Relaxed structures: Ti3Lu on amorphous ZrO2

The learned potential PET-MAD made the oxide and the electrode by melting and quenching. DFT then relaxed the atoms toward forces of 0.1 eV/Å.

A periodic stack of oxide and electrode (Lu15O84Ti44Zr42), relaxed in r2SCAN:
185
Lattice="10.5 0 0 0 10.5 0 0 0 24.7813" pbc="T T T"
O 6.536 5.906 0.025
Zr 3.582 10.132 0.047
Zr 3.304 3.226 0.092
Zr 1.013 6.46 0.232
Zr 9.172 9.921 0.548
Zr 6.614 1.664 0.945
Zr 9.937 2.967 0.894
O 7.938 8.242 0.875
O 0.138 8.301 0.969
O 5.185 3.353 1.117
O 0.311 4.789 1.179
O 4.934 8.76 1.238
O 10.497 0.923 1.299
O 3.187 1.256 1.279
O 7.928 3.411 1.418
O 4.678 6.222 1.767
O 7.578 10.485 1.77
Zr 6.618 5.009 1.86
O 2.698 3.742 1.98
O 1.972 6.626 2.082
O 2.436 9.441 2.072
Zr 6.802 8.686 2.548
Zr 1.616 0.865 2.592
Zr 3.667 7.806 2.722
O 7.354 6.639 2.832
O 5.752 1.55 2.888
Zr 0.618 8.165 2.95
O 0.259 2.925 3.087
Zr 4.266 3.114 3.169
Zr 1.307 4.72 3.244
O 10.424 6.253 3.485
O 9.068 8.475 3.528
O 5.768 4.437 3.578
O 0.562 10.121 3.832
O 5.2 8.214 3.911
O 2.808 1.738 3.997
O 8.573 1.48 4.091
O 3.106 4.597 4.342
O 2.226 7.879 4.283
O 7.104 9.75 4.393
O 8.318 4.507 4.497
Zr 8.663 6.569 4.462
Zr 6.594 1.272 4.764
Zr 9.202 10.164 4.841
O 4.979 2.732 5.241
Zr 9.579 3.009 5.16
O 0.668 4.416 5.398
Zr 6.418 4.379 5.666
O 6.98 6.648 5.708
O 5.13 0.266 6.038
Zr 3.353 1.308 5.954
O 10.086 7.309 6.001
Zr 5.914 8.75 5.965
Zr 1.81 8.103 6.286
O 2.236 10.175 6.349
O 10.148 1.362 6.424
O 7.475 2.434 6.356
Zr 2.969 4.478 6.399
O 3.966 8.342 6.55
O 4.917 5.299 6.846
O 2.156 2.68 6.997
Lu 10.46 5.55 7.233
O 2.233 6.205 7.193
Ti 8.399 0.627 7.37
Ti 9.455 8.482 7.604
Ti 0.667 10.408 7.628
Ti 5.806 1.424 7.86
Lu 7.07 6.455 7.883
Ti 4.28 6.976 7.933
Ti 7.943 3.551 8.041
Ti 3.58 9.807 8.072
Lu 0.252 2.62 8.412
Ti 3.225 2.323 8.726
Ti 5.21 4.116 8.659
Ti 6.777 9.384 8.994
Ti 1.335 8.445 9.377
Lu 2.478 5.713 9.711
Ti 8.115 1.439 9.811
Ti 9.252 6.962 9.769
Ti 1.694 0.591 10.126
Ti 9.653 9.712 10.199
Ti 4.311 8.293 10.279
Ti 5.546 6.04 10.495
Ti 7.548 4.178 10.695
Ti 10.334 4.836 10.667
Lu 5.006 0.76 10.951
Lu 2.154 3.136 11.602
Ti 5.016 3.727 11.758
Ti 0.386 7.479 11.816
Lu 7.144 8.583 11.888
Ti 2.537 9.32 11.901
Ti 9.752 2.677 11.963
Ti 7.869 1.039 12.423
Ti 8.638 5.997 12.409
Ti 0.104 0.216 12.819
Lu 3.369 6.413 12.815
Ti 6.151 5.821 13.216
Ti 7.465 3.547 13.411
Ti 2.94 0.861 13.453
Lu 0.531 5.125 13.778
Ti 4.765 9.322 13.886
Ti 5.68 1.575 14.146
Ti 9.415 8.449 14.124
Ti 3.524 3.459 14.154
Ti 1.893 8.912 14.203
Ti 1.164 2.255 14.641
Ti 9.239 2.162 14.813
Ti 7.563 10.355 14.866
Ti 6.844 7.784 15.056
Ti 0.233 10.308 15.638
Lu 5.628 4.335 15.857
Lu 8.65 5.453 15.872
Lu 4.18 7.049 15.874
Ti 0.609 7.662 16.248
Lu 3.665 1.503 16.387
Lu 2.178 4.703 16.504
Ti 5.684 9.61 16.738
Ti 6.992 1.789 16.841
Ti 8.557 8.98 16.93
Ti 2.711 9.202 16.943
O 6.416 3.566 17.738
O 4.457 5.577 17.71
O 9.819 7.774 17.906
O 8.317 5.569 18.042
O 5.407 0.777 18.102
Lu 9.944 1.405 18.112
Zr 6.431 6.859 18.304
O 6.887 8.863 18.276
O 3.333 2.577 18.522
O 1.77 5.06 18.59
Zr 10.426 5.952 18.718
O 7.891 1.829 18.827
Zr 4.827 3.918 19.042
Zr 3.104 6.919 19.042
Zr 0.571 9.05 18.971
O 2.686 9.16 19.03
O 10.182 3.516 19.059
Zr 8.058 3.849 19.207
Zr 3.477 0.565 19.331
O 1.207 1.208 19.359
O 9.142 10.088 19.403
Zr 6.917 0.082 19.475
O 5.057 7.474 19.732
Zr 1.659 3.192 19.784
O 6.417 5.106 19.906
O 3.462 4.795 20.309
O 9.768 5.992 20.551
O 5.09 10.459 20.635
O 5.525 2.817 20.677
O 7.233 8.782 21.07
O 2.926 1.677 21.152
O 0.477 9.042 21.191
O 8.324 3.682 21.275
O 3.041 7.356 21.27
O 7.556 0.791 21.43
Zr 9.048 9.772 21.496
Zr 5.212 8.389 21.561
O 1.229 3.85 21.71
Zr 6.155 4.546 21.973
O 10.074 1.044 22.172
Zr 2.882 5.323 22.198
Zr 4.895 1.582 22.288
Zr 9.73 5.197 22.369
O 7.697 5.848 22.416
O 4.865 6.106 22.493
Zr 1.936 8.518 22.536
O 3.79 9.542 22.612
Zr 8.389 2.174 22.682
Zr 1.468 1.588 22.76
O 4.143 3.66 22.816
O 1.175 6.443 22.835
O 6.486 2.813 23.164
O 8.924 9.126 23.44
O 5.903 8.135 23.499
O 3.375 1.476 23.638
O 9.503 3.597 23.678
O 1.55 10.24 23.681
Zr 7.787 7.344 23.862
O 9.588 6.359 24.079
O 5.494 0.629 24.398
O 1.314 2.722 24.414
O 2.959 5.319 24.386
O 2.819 7.94 24.433
O 8.433 1.31 24.585
Zr 4.653 6.823 24.621

A periodic stack of oxide and electrode (Lu15O84Ti44Zr42), relaxed in r2SCAN:
185
Lattice="10.5 0 0 0 10.5 0 0 0 25.0524" pbc="T T T"
O 3.239 2.373 0.037
Zr 1.767 3.954 0.421
Zr 6.797 5.415 0.509
Zr 8.733 8.932 0.931
O 5.303 1.23 1.169
Zr 1.439 8.305 1.15
O 0.769 2.298 1.341
Zr 9.23 3.189 1.384
O 7.756 0.216 1.545
O 0.119 4.756 1.46
O 3.209 7.208 1.465
O 2.795 10.165 1.51
O 10.107 7.327 1.587
O 10.493 9.889 1.559
O 3.093 4.176 2.009
O 7.332 2.919 2.057
O 8.265 5.276 2.054
Zr 3.991 2.335 2.181
O 5.63 5.285 2.24
O 7.525 8.113 2.289
Zr 0.687 0.823 2.718
Zr 3.832 5.911 2.939
O 9.414 1.886 3.104
Zr 10.053 6.057 3.216
Zr 7.042 1.183 3.262
O 1.746 8.671 3.269
O 2.708 1.221 3.417
Zr 3.614 9.574 3.451
O 5.588 10.166 3.527
O 5.358 2.777 3.558
Zr 7.047 4.389 3.628
O 4.624 7.675 3.843
O 1.57 6.013 3.909
Zr 6.761 8.439 4.05
O 9.116 4.591 4.364
O 9.954 7.617 4.449
O 7.971 10.066 4.552
O 7.159 6.395 4.668
O 0.331 0.626 4.838
O 1.1 3.187 4.821
O 3.819 4.865 4.793
O 7.457 2.548 4.897
Zr 9.673 2.494 5.204
Zr 1.446 7.862 5.18
O 2.954 9.644 5.362
O 4.377 1.333 5.52
Zr 2.266 1.468 5.588
Zr 5.103 3.251 5.785
Zr 1.961 4.816 5.822
Zr 5.266 6.27 5.756
O 5.939 8.366 6.101
Zr 9.291 9.735 6.188
Zr 8.586 5.785 6.278
O 2.94 6.811 6.252
O 0.327 6.043 6.399
O 3.025 3.16 6.534
O 6.717 4.526 6.601
Lu 5.028 10.244 6.669
O 9.337 3.84 6.773
O 8.718 7.817 6.833
O 0.706 8.893 6.803
O 8.955 1.244 6.924
Ti 7.689 2.877 7.474
Lu 6.973 8.052 8.075
Lu 0.002 7.314 8.243
Lu 1.979 9.978 8.346
Ti 10.343 1.499 8.448
Lu 3.536 6.693 8.377
Ti 10.304 4.13 8.46
Ti 6.108 5.096 8.488
Lu 2.882 2.84 8.623
Ti 7.815 0.386 8.661
Ti 5.705 1.75 9.129
Ti 8.508 5.657 9.803
Ti 4.745 9.656 9.94
Ti 8.54 2.72 10.133
Ti 9.767 9.92 10.277
Ti 1.483 5.357 10.506
Ti 0.851 2.632 10.761
Ti 2.518 8.156 10.786
Ti 3.961 4.607 10.877
Ti 5.331 6.884 10.876
Ti 6.302 3.462 11.13
Ti 7.593 8.309 11.132
Ti 4.05 1.657 11.274
Ti 1.767 0.139 11.365
Ti 10.284 7.363 11.379
Ti 6.66 0.546 11.55
Ti 9.876 4.443 11.971
Ti 7.551 5.698 12.277
Lu 9.543 1.269 12.575
Ti 4.094 9.745 12.729
Ti 3.023 6.454 12.815
Ti 2.257 3.803 12.92
Ti 5.163 4.907 13.302
Ti 1.581 8.748 13.323
Ti 5.903 7.672 13.445
Ti 7.428 2.833 13.563
Lu 9.018 8.929 13.661
Ti 4.827 2.125 13.764
Ti 0.284 6.394 13.926
Ti 6.433 10.19 14.356
Lu 1.958 1.042 14.455
Lu 10.15 3.711 14.856
Ti 8.14 6.253 14.959
Ti 3.78 3.632 15.291
Ti 2.351 6.01 15.496
Ti 6.453 4.223 15.615
Ti 8.556 0.899 15.675
Lu 3.876 9.14 15.827
Ti 5.228 6.626 16.143
Lu 0.587 8.817 16.305
Ti 7.907 8.776 16.492
Ti 10.249 5.951 16.841
Lu 5.42 1.462 16.949
Ti 8.405 3.103 17.278
Lu 1.758 3.225 17.545
O 10.275 4.085 17.667
Ti 4.781 4.383 17.686
O 4.31 10.076 17.974
Lu 7.32 5.862 18.239
Zr 2.814 6.692 18.156
Ti 8.319 0.508 18.399
O 1.467 8.725 18.402
Zr 5.649 8.496 18.539
O 7.745 9.053 18.457
O 4.892 2.518 18.802
O 3.073 4.596 18.78
O 8.889 2.317 19.071
Zr 9.899 8.43 19.123
Zr 2.595 10.386 19.056
O 9.294 6.211 19.445
O 1.917 1.96 19.503
O 5.726 4.831 19.588
Zr 6.842 3.036 19.696
O 4.043 7.652 19.685
Zr 9.794 3.981 19.807
O 9.574 10.381 19.832
O 6.734 7.183 19.947
O 7.029 0.85 20.153
Zr 3.606 3.265 20.258
O 1.072 4.787 20.458
O 3.805 0.65 20.647
O 1.562 9.796 20.845
Zr 5.079 6.496 21.025
O 8.19 4.19 21.243
O 9.238 8.322 21.34
Zr 8.436 6.464 21.351
Zr 5.543 0.696 21.546
O 10.246 2.622 21.538
O 5.341 2.823 21.471
Zr 1.335 1.261 21.6
O 3.789 4.97 21.567
Zr 8.545 10.318 21.584
O 6.577 9.46 21.98
O 2.564 2.869 22.107
Zr 1.55 5.049 22.307
O 6.757 6.45 22.417
O 1.943 7.037 22.514
O 10.285 0.121 22.574
O 9.941 5.882 22.647
O 7.645 1.509 22.67
O 4.528 7.648 22.678
Zr 1.163 8.973 22.822
Zr 8.952 3.142 23.031
O 2.266 0.3 23.197
Zr 4.424 3.292 23.366
O 5.069 1.265 23.519
Zr 6.385 8.16 23.677
O 0.482 3.888 23.85
O 3.135 4.805 24.026
O 7.864 9.681 24.23
Zr 3.446 6.883 24.277
O 10.439 8.318 24.392
O 5.926 3.895 24.455
O 2.538 8.746 24.451
O 8.553 4.537 24.633
Zr 9.938 6.147 24.743
O 5.276 9.535 24.691
Zr 3.625 0.174 24.755
Zr 6.931 0.908 24.818
O 8.724 2.045 24.841
O 7.991 7.129 24.834
O 5.39 6.713 24.907
O 1.467 6.255 25.043

A periodic stack of oxide and electrode (Lu15O84Ti44Zr42), relaxed in r2SCAN:
185
Lattice="10.5 0 0 0 10.5 0 0 0 25.0465" pbc="T T T"
Zr 3.824 4.263 0.036
Zr 7.483 9.587 0.011
O 9.226 3.522 0.212
O 5.614 5.403 0.204
Zr 7.302 2.272 0.265
O 1.559 8.357 0.372
O 0.676 0.971 0.811
O 9.518 9.099 0.786
O 2.774 5.798 0.863
O 5.905 0.448 1.039
O 8.409 0.789 1.103
O 8.002 6.006 1.235
O 3.238 0.048 1.325
O 1.053 3.527 1.62
O 0.093 6.025 1.607
Zr 5.912 6.921 1.554
O 4.524 8.347 1.703
O 7.241 8.547 1.932
O 7.146 3.334 2.014
Zr 2.374 1.884 2.062
O 3.806 3.622 2.119
Zr 9.433 4.247 2.215
Zr 2.193 8.897 2.229
Zr 9.842 0.266 2.432
Zr 9.106 7.462 2.397
Zr 2.042 5.134 2.734
Zr 5.229 9.994 2.813
O 0.136 8.771 3.025
O 1.443 0.338 3.153
O 9.744 2.333 3.191
Zr 5.575 2.805 3.226
O 2.187 7.115 3.164
O 4.076 1.255 3.338
O 5.813 6.401 3.423
O 8.616 5.628 3.502
O 6.511 1.085 3.785
O 3.516 9.275 3.934
O 0.352 4.675 3.985
O 2.175 2.635 4.219
O 6.176 9.131 4.423
O 9.108 10.473 4.381
O 3.012 5.235 4.599
O 8.725 7.782 4.651
Zr 2.679 0.49 4.891
O 5.477 3.732 4.891
Zr 0.236 2.742 4.956
Zr 6.427 7.247 5.134
Zr 2.794 7.26 5.176
Zr 9.487 5.873 5.325
Zr 7.332 0.044 5.402
O 0.664 7.05 5.643
Zr 10.251 9.126 5.607
O 0.785 0.955 5.84
O 1.932 9.234 5.834
Zr 3.485 3.74 5.934
O 9.152 3.825 5.901
O 4.641 7.062 6.082
O 7.475 5.87 6.283
O 3.531 1.569 6.415
O 7.129 1.743 6.547
Zr 7.008 3.786 6.715
O 1.421 3.554 6.763
O 8.759 10.095 7.134
O 5.056 3.412 7.34
Ti 5.23 1.252 7.675
Ti 0.835 6.947 7.686
Ti 9.915 3.856 7.801
Ti 2.158 9.081 7.768
Lu 1.608 1.606 7.881
Ti 3.886 6.938 7.943
Ti 8.365 1.345 8.195
Ti 6.863 9.427 8.223
Ti 1.952 4.747 8.41
Lu 7.636 6.516 8.439
Ti 9.826 9.121 8.653
Lu 4.959 3.875 9.404
Ti 7.941 3.755 9.541
Ti 4.367 9.387 9.483
Ti 10.2 5.56 9.915
Ti 6.3 0.839 10.184
Ti 10.377 2.698 10.168
Ti 2.174 7.271 10.152
Ti 1.317 10.121 10.24
Ti 4.8 6.83 10.521
Ti 3.493 1.328 10.551
Ti 9.206 0.133 10.97
Lu 7.164 8.591 11.249
Lu 2.365 4.224 11.433
Ti 10.241 8.093 11.354
Lu 7.088 5.563 12.014
Ti 1.018 1.271 12.133
Lu 8.034 2.43 12.24
Lu 3.468 9.271 12.397
Ti 10.156 4.769 12.538
Lu 4.962 2.97 12.97
Ti 1.547 6.87 13.167
Ti 4.107 6.186 13.313
Ti 6.073 0.071 13.392
Ti 9.018 7.336 13.781
Ti 0.511 9.458 13.882
Ti 8.648 10.221 13.93
Ti 10.218 2.258 14.235
Ti 2.007 4.548 14.4
Ti 6.285 7.782 14.381
Lu 2.531 1.406 14.456
Ti 8.661 4.555 14.534
Ti 5.98 5.199 14.858
Ti 7.547 1.793 15.067
Ti 4.357 9.465 15.348
Ti 0.259 6.233 15.783
Ti 2.874 6.915 15.818
Lu 4.944 1.654 16.349
Ti 9.752 0.689 16.414
Ti 8.148 6.4 16.423
Ti 1.74 9.735 16.418
Ti 3.894 4.427 16.55
Ti 6.952 9.657 16.538
Ti 9.568 8.672 16.602
Ti 6.643 3.922 16.924
Lu 9.744 3.659 17.045
O 1.428 6.589 17.376
Lu 5.577 6.829 17.514
Lu 2.136 1.978 17.734
O 2.972 4.039 18.279
O 2.136 10.009 18.289
Zr 4.204 9.765 18.417
O 4.337 1.473 18.492
O 9.969 8.478 18.561
O 6.443 9.729 18.662
O 6.806 3.118 18.75
O 4.102 7.761 18.79
Zr 2.822 6.142 18.926
Zr 10.413 6.484 19.003
Lu 7.552 1.128 19.092
O 9.548 4.495 19.102
Zr 0.243 10.283 19.208
Zr 4.73 3.429 19.304
Zr 7.952 8.344 19.436
Zr 7.577 4.968 19.464
O 6.483 6.763 19.717
O 1.513 1.629 19.804
O 1.635 7.538 20.084
Zr 0.194 3.142 20.236
O 8.854 10.217 20.312
O 1.263 4.927 20.364
O 3.9 5.448 20.569
O 9.188 7.056 20.716
O 3.721 10.074 20.729
O 9.007 2.378 20.94
O 6.1 4.211 20.908
O 3.704 2.839 21.076
O 6.576 1.134 21.2
O 1.06 10.057 21.18
Zr 5.525 6.39 21.477
O 7.018 8.636 21.518
Zr 2.505 1.068 21.628
Zr 2.213 8.355 21.75
O 4.343 7.944 21.949
Zr 2.519 4.557 21.999
Zr 5.408 9.807 21.96
Zr 8.547 0.798 22.132
O 1.298 2.806 22.188
Zr 5.623 2.836 22.468
O 7.252 6.062 22.48
Zr 8.771 7.619 22.615
O 4.404 1.131 22.706
O 2.278 6.491 22.788
O 4.355 4.453 23.059
O 0.461 8.133 23.086
O 8.926 9.563 23.331
O 2.308 10.328 23.44
O 10.148 1.254 23.478
O 7.235 3.548 23.573
O 7.231 0.885 23.721
O 9.626 6.073 23.825
O 5.389 9.54 23.952
O 1.683 4.467 24.053
Zr 0.365 9.863 24.285
Zr 7.72 5.395 24.379
O 7.426 7.665 24.383
Zr 1.092 6.513 24.525
Zr 0.624 2.72 24.557
Zr 4.267 0.594 24.713
O 5.242 2.53 24.732
O 2.74 2.316 25.002

A periodic stack of oxide and electrode (Lu15O84Ti44Zr42), relaxed in r2SCAN:
185
Lattice="10.5 0 0 0 10.5 0 0 0 24.7344" pbc="T T T"
O 8.774 3.2 0.014
Zr 7.874 5.451 0.08
Zr 7.255 8.829 0.198
Zr 6.808 2.115 0.318
O 8.077 0.214 0.405
O 6.198 4.149 0.379
Zr 4.535 5.546 0.46
Zr 4.066 10.278 0.599
O 2.758 6.357 0.779
O 0.654 4.002 1.109
O 8.459 7.41 1.091
O 0.011 1.384 1.233
O 2.781 1.177 1.404
O 0.076 9.274 1.361
O 3.599 4.048 1.486
O 5.356 1.389 1.73
O 0.416 6.712 1.721
O 5.81 9.268 1.672
O 8.232 4.828 2.013
O 5.336 6.487 2.137
Zr 9.554 3.026 2.21
Zr 1.879 5.266 2.196
O 3.148 9.263 2.245
O 7.716 2.09 2.272
Zr 1.234 0.306 2.56
Zr 3.886 2.377 2.829
Zr 9.606 7.992 2.793
Zr 6.808 0.352 3.06
Zr 6.713 5.404 3.291
Zr 4.417 8.112 3.263
O 8.494 9.654 3.342
O 10.336 1.638 3.669
O 5.329 3.892 3.746
O 0.032 4.226 3.659
O 2.956 6.61 3.719
O 2.675 3.909 3.78
O 7.995 6.94 3.826
O 2.441 1.341 3.974
O 0.667 9.517 4.169
O 5.216 1.307 4.257
O 5.925 9.256 4.275
O 10.431 7.027 4.363
O 7.769 1.188 4.793
O 7.783 4.326 4.754
O 5.557 6.538 4.804
Zr 1.191 2.935 4.901
Zr 3.82 5.107 5.086
Zr 9.562 0.181 5.155
Zr 6.537 2.766 5.205
Zr 9.586 5.415 5.245
O 3.501 8.916 5.177
Zr 1.653 7.602 5.295
Zr 7.125 7.935 5.424
Ti 2.183 10.309 6.036
Zr 5.081 10.354 6.024
O 0.682 1.189 6.052
O 8.381 9.322 6.211
O 0.124 3.834 6.393
O 5.218 4.098 6.38
O 8.137 6.494 6.549
O 3.187 6.345 6.646
O 5.898 1.575 6.845
O 5.757 8.504 6.929
Ti 1.376 5.346 7.09
Ti 3.809 8.123 7.346
Lu 4.056 2.627 7.508
Lu 6.752 5.13 7.531
Ti 0.363 0.923 7.987
Ti 9.481 6.626 8.037
Ti 9.032 9.463 8.04
Ti 9.814 3.859 8.188
Ti 1.181 8.541 8.25
Lu 7.575 1.766 8.334
Ti 2.939 10.474 8.625
Ti 3.495 5.722 8.765
Ti 6.241 8.518 8.952
Ti 0.934 5.766 9.654
Ti 5.106 0.301 10.012
Lu 2.122 2.906 10.084
Ti 3.596 8.113 10.074
Ti 5.725 6.192 10.155
Ti 8.364 4.682 10.251
Ti 0.133 9.955 10.358
Ti 9.758 2.165 10.543
Lu 5.664 3.239 10.585
Ti 7.808 10.416 10.634
Lu 8.641 7.579 10.98
Ti 3.364 5.552 11.501
Ti 5.81 8.708 11.654
Ti 0.153 4.521 11.938
Lu 2.925 10.492 11.933
Lu 1.199 7.552 12.08
Ti 6.166 0.763 12.534
Ti 3.717 2.775 12.724
Lu 6.15 5.462 12.946
Lu 8.404 2.908 13.044
Ti 1.001 2.204 13.117
Lu 9.685 10.011 13.297
Ti 2.247 4.798 13.852
Ti 8.879 6.165 13.865
Lu 3.996 7.736 13.956
Ti 5.68 2.744 14.329
Lu 7.133 8.558 14.679
Ti 2.055 9.975 14.736
Ti 4.651 0.27 14.752
Ti 10.306 4.469 14.754
Ti 0.78 7.346 14.961
Ti 2.876 2.421 15.242
Ti 4.45 4.952 15.45
Ti 7.364 4.455 15.674
Lu 7.854 1.141 15.92
Ti 0.358 2.062 16.189
Ti 0.275 9.746 16.433
Ti 2.954 7.832 16.703
Ti 9.331 6.328 16.845
Ti 5.988 6.603 16.829
Ti 5.107 2.485 16.908
Lu 1.696 4.824 16.96
Ti 3.112 0.342 17.1
Ti 5.315 9.276 17.062
O 7.684 5.481 17.46
Ti 8.614 8.927 17.524
O 7.032 2.192 17.699
O 0.384 2.79 18.047
O 0.098 5.662 18.28
O 10.473 9.395 18.463
O 2.561 7.325 18.577
O 4.844 3.456 18.666
O 5.242 7.605 18.679
Zr 6.825 4.087 18.797
O 5.167 10.358 18.787
O 2.442 0.5 18.911
Zr 0.344 0.856 18.935
Zr 7.09 0.548 19.017
O 2.294 4.414 18.999
Zr 4.177 5.646 19.097
Zr 0.491 7.526 19.24
Zr 7.292 6.998 19.276
Zr 3.179 2.496 19.353
O 7.855 9.083 19.431
Zr 3.67 8.977 19.547
Zr 0.233 4.091 19.72
O 9.039 1.466 19.796
O 8.594 5.08 19.907
O 5.935 5.38 20.279
O 1.372 2.438 20.578
O 6.775 2.889 20.567
O 1.855 8.983 20.66
O 0.78 5.721 20.897
O 9.636 7.708 20.859
O 3.934 1.453 20.96
O 3.728 4.131 21.026
O 3.799 7.064 21.023
O 7.025 0.319 21.118
O 7.248 7.3 21.495
O 4.562 9.345 21.49
Zr 8.447 2.102 21.609
Zr 9.026 5.851 21.715
Zr 8.299 9.174 21.658
O 9.742 3.719 21.848
Zr 2.58 5.641 21.928
Zr 5.703 3.992 22.033
Zr 5.343 0.664 22.309
O 9.254 0.409 22.433
Zr 2.611 2.237 22.441
Zr 5.403 7.546 22.495
Zr 2.581 8.981 22.56
O 7.429 4.958 22.75
O 6.913 2.227 22.964
O 6.688 9.182 22.994
O 4.496 2.706 23.113
O 4.524 5.637 23.07
O 1.715 7.14 23.101
O 1.98 4.118 23.162
O 3.24 0.395 23.287
O 0.765 1.811 23.444
O 9.18 8.615 23.662
O 9.778 5.773 23.816
Zr 0.132 3.664 23.921
O 1.155 9.468 23.905
O 4.137 8.495 23.955
O 5.64 0.503 24.294
Zr 10.075 0.196 24.363
O 6.388 6.891 24.354
Zr 0.324 7.604 24.6

A periodic stack of oxide and electrode (Lu15O84Ti44Zr42), relaxed in r2SCAN:
185
Lattice="10.5 0 0 0 10.5 0 0 0 24.6349" pbc="T T T"
Zr 1.974 2.357 0.012
Zr 1.922 8.05 0.214
Zr 9.71 0.293 0.354
O 0.358 9.13 0.361
Zr 7.471 2.809 0.605
O 3.3 3.904 0.625
Zr 9.82 5.553 0.742
O 3.362 1.091 0.95
O 3.656 6.444 0.961
O 5.864 9.693 0.955
O 0.776 3.831 1.112
O 1.002 6.516 1.287
O 6.235 7.067 1.319
O 0.807 1.256 1.481
O 3.076 9.031 1.509
O 8.656 4.197 1.735
O 5.943 4.309 1.718
O 8.665 1.507 1.796
O 6.112 1.76 1.804
Zr 2.34 5.058 2.048
O 8.655 9.515 2.046
O 8.982 6.73 2.259
Zr 4.599 7.898 2.405
Zr 6.985 0.056 2.558
Zr 2.521 0.279 2.634
Zr 7.236 5.792 2.707
Zr 10.302 2.633 2.845
O 3.026 6.736 3.345
Zr 5.504 2.98 3.401
O 3.564 4.096 3.471
Zr 9.559 8.291 3.451
O 0.716 4.367 3.625
O 6.049 9.061 3.608
O 0.823 9.487 3.568
O 3.98 1.44 3.654
O 5.536 6.508 3.737
O 1.426 1.697 3.842
O 3.467 9.386 3.93
O 7.124 4.229 4.036
O 6.514 1.169 4.341
O 9.44 1.652 4.443
O 7.971 6.904 4.644
O 0.23 7.012 4.658
Zr 2.089 7.948 4.831
Zr 4.081 5.535 4.965
O 9.043 9.481 5.091
Zr 4.601 0.093 5.238
Zr 0.423 0.38 5.231
Zr 2.971 2.567 5.286
O 4.946 3.449 5.389
Zr 6.23 7.803 5.474
Zr 0.95 5.079 5.581
O 3.967 7.522 5.815
O 2.462 0.582 5.867
Zr 7.788 4.998 5.887
Zr 7.907 0.749 5.983
O 6.277 9.784 6.19
O 7.784 2.897 6.325
O 5.887 5.806 6.286
O 1.046 3.005 6.393
O 1.057 9.092 6.359
O 2.898 4.645 6.504
Lu 9.749 7.836 6.615
O 9.655 5.283 6.703
O 9.818 0.809 6.982
Lu 5.797 2.95 7.354
Lu 9.65 2.976 7.45
Lu 2.902 6.7 7.671
Lu 2.406 10.221 7.869
Lu 2.31 3.388 8.328
Lu 5.991 9.672 8.347
Lu 6.253 6.313 8.388
Ti 9.566 0.24 8.926
Ti 9.749 5.73 8.909
Ti 8.495 8.248 9.427
Ti 4.399 1.675 9.619
Ti 7.246 1.342 9.748
Ti 0.642 8.374 9.674
Ti 7.524 4.191 10.076
Ti 4.666 4.493 10.204
Ti 10.203 3.299 10.384
Ti 1.745 5.357 10.406
Lu 3.989 7.913 10.373
Lu 1.363 0.737 10.845
Ti 7.082 7.032 11.227
Ti 10.192 6.932 11.442
Ti 3.052 2.901 11.646
Ti 9.491 9.731 11.711
Ti 4.178 0.103 11.872
Ti 5.855 2.406 11.85
Ti 6.842 10.046 11.944
Ti 8.491 1.989 11.954
Ti 8.837 4.828 12.296
Ti 3.21 5.584 12.491
Ti 6.038 5.074 12.582
Ti 0.908 4.012 12.842
Lu 2.037 8.68 12.853
Ti 5.211 8.032 13.119
Ti 8.508 7.552 13.456
Ti 0.024 1.539 13.576
Ti 4.355 3.447 14.095
Ti 0.537 6.455 14.126
Ti 5.554 0.759 14.212
Ti 2.626 1.106 14.169
Ti 7.138 3.153 14.362
Ti 8.318 0.608 14.49
Ti 3.976 6.275 14.637
Ti 10.33 9.313 14.641
Ti 9.551 4.603 14.97
Ti 6.752 6.028 14.97
Ti 6.885 8.96 15.156
Ti 3.824 9.357 15.198
Lu 1.937 3.894 15.725
Ti 9.063 7.121 16.139
Ti 9.939 2.13 16.3
Ti 3.953 1.432 16.495
Ti 5.4 4.049 16.547
Ti 1.471 0.152 16.644
Ti 6.888 1.469 16.739
Ti 7.992 4.06 16.755
Lu 1.576 7.71 16.757
Lu 5.334 7.253 17.439
Lu 9.11 9.821 17.774
O 1.85 4.465 17.864
O 10.116 7.238 17.956
O 2.721 0.776 18.126
O 10.34 1.113 18.146
O 4.874 5.142 18.229
Zr 10.375 5.137 18.241
O 3.219 7.274 18.235
O 7.507 0.754 18.471
O 8.498 4.501 18.712
O 5.388 9.237 18.745
Zr 1.535 2.426 18.763
O 6.91 6.821 18.908
Zr 3.286 9.375 18.928
Zr 8.816 2.401 19.144
Zr 3.078 5.411 19.228
Zr 6.605 4.806 19.273
O 3.272 3.273 19.585
Zr 5.678 0.964 19.735
O 1.18 6.141 19.814
O 8.797 8.891 19.827
O 0.08 3.517 19.895
Zr 0.249 8.046 20.005
O 6.933 2.786 20.058
Zr 6.584 8.29 20.195
O 3.803 0.095 20.533
O 4.759 7.489 20.631
O 2.195 8.658 20.595
O 1.541 1.695 20.933
O 6.794 10.275 20.913
O 9.158 1.218 21.051
O 5.056 2.142 21.307
O 3.032 5.174 21.253
O 6.628 5.207 21.298
O 9.858 6.602 21.344
Zr 3.289 3.059 21.618
O 0.136 9.437 21.662
Zr 8.655 9.871 21.751
Zr 1.994 10.444 21.845
O 8.627 3.785 21.878
Zr 1.106 5.583 21.977
O 7.504 7.885 22.078
Zr 10.177 2.528 22.194
Zr 6.528 3.264 22.167
Zr 4.008 7.795 22.379
Zr 8.312 5.856 22.459
O 1.518 3.585 22.796
O 4.665 4.015 22.945
O 3.238 1.487 23.091
O 2.151 6.884 23.087
O 5.367 9.292 23.073
O 0.671 1.013 23.445
O 10.151 5.189 23.426
O 2.887 9.342 23.381
O 5.343 6.785 23.486
O 6.227 1.782 23.777
O 8.282 9.809 23.801
O 7.051 4.418 23.935
O 9.002 2.137 23.972
Zr 4.769 0.436 24.135
Zr 6.842 8.232 24.228
O 8.355 6.771 24.302
Zr 4.986 5.085 24.626
